Relaxed point defects in Zr10Si10Fe10H9 (P-4)

Each is one defect in a periodic cell, named by the atoms that it adds and removes. Nearby atoms may have rearranged, and its site needn't be the most stable one. Unless it was free, the lattice is the bulk crystal's, which may come from another functional.

One H vacancy (Fe20H17Si20Zr20), relaxed in r2SCAN:
77
Lattice="0 0 14.1073 0 8.2672 -14.1073 -8.2672 0 -14.1073" pbc="T T T"
Zr -6.602 7.435 -22.183
H -7.435 5.77 -21.159
Si -6.645 7.454 -19.201
Fe -7.43 5.802 -17.617
Fe -4.977 6.611 -17.647
Si -5.754 4.948 -16.072
Zr -3.301 5.796 -15.137
Zr -6.603 7.436 -15.133
H -6.628 3.302 -14.116
H -7.431 5.768 -14.117
H -4.965 6.628 -14.098
H -2.499 7.431 -14.098
Zr -7.436 1.664 -13.081
Zr -5.796 4.966 -13.078
Si -6.646 7.458 -12.15
Si -4.948 2.513 -12.143
Si -3.319 5.754 -12.143
Fe -5.802 0.837 -10.597
Fe -6.611 3.29 -10.568
Fe -4.134 4.134 -10.571
Fe -1.656 4.977 -10.568
Fe -7.448 5.811 -10.578
Fe -4.967 6.617 -10.608
Fe -2.465 7.43 -10.597
Si -2.477 3.3 -9.07
Si -5.79 4.967 -9.07
Si -7.454 1.622 -9.013
Si -0.813 6.645 -9.013
Zr -4.958 2.484 -8.088
Zr -3.309 5.783 -8.088
H -5.77 0.833 -7.055
H -6.613 3.307 -7.063
H -4.134 4.134 -7.054
H -1.654 4.96 -7.063
H -2.497 7.435 -7.055
H -3.307 1.654 -7.044
H -4.96 6.613 -7.044
Zr -4.134 0 -6.023
Zr -7.435 1.665 -6.032
Zr -2.484 3.309 -6.019
Zr -5.783 4.958 -6.019
Zr -0.832 6.602 -6.032
Si -4.967 2.477 -5.038
Si 0 4.134 -5.023
Si -3.3 5.79 -5.038
Fe -5.811 0.819 -3.529
Fe -3.29 1.656 -3.54
Fe -0.837 2.465 -3.51
Fe -6.617 3.3 -3.499
Fe -4.134 4.134 -3.536
Fe -1.65 4.967 -3.499
Fe -2.456 7.448 -3.529
Si -4.134 0 -2.025
Si -7.458 1.621 -1.957
Si -2.513 3.319 -1.964
Si -0.81 6.646 -1.957
Zr -1.664 0.831 -1.026
Zr -4.966 2.472 -1.03
Zr 0 4.134 -1.036
H -5.768 0.836 0.009
H -3.302 1.639 0.009
H -0.836 2.499 -0.009
H -1.639 4.965 -0.009
Zr -4.134 0 1.036
Zr -2.472 3.301 1.03
Zr -0.831 6.603 1.026
Si -1.621 0.81 1.957
Si 0 4.134 2.025
Fe 0 0 3.527
Fe -3.3 1.65 3.499
Fe -0.819 2.456 3.529
Si -4.134 0 5.023
Zr -1.665 0.832 6.032
Zr 0 4.134 6.023
H -0.833 2.497 7.056
Si -1.622 0.813 9.014
Fe 0 0 10.581
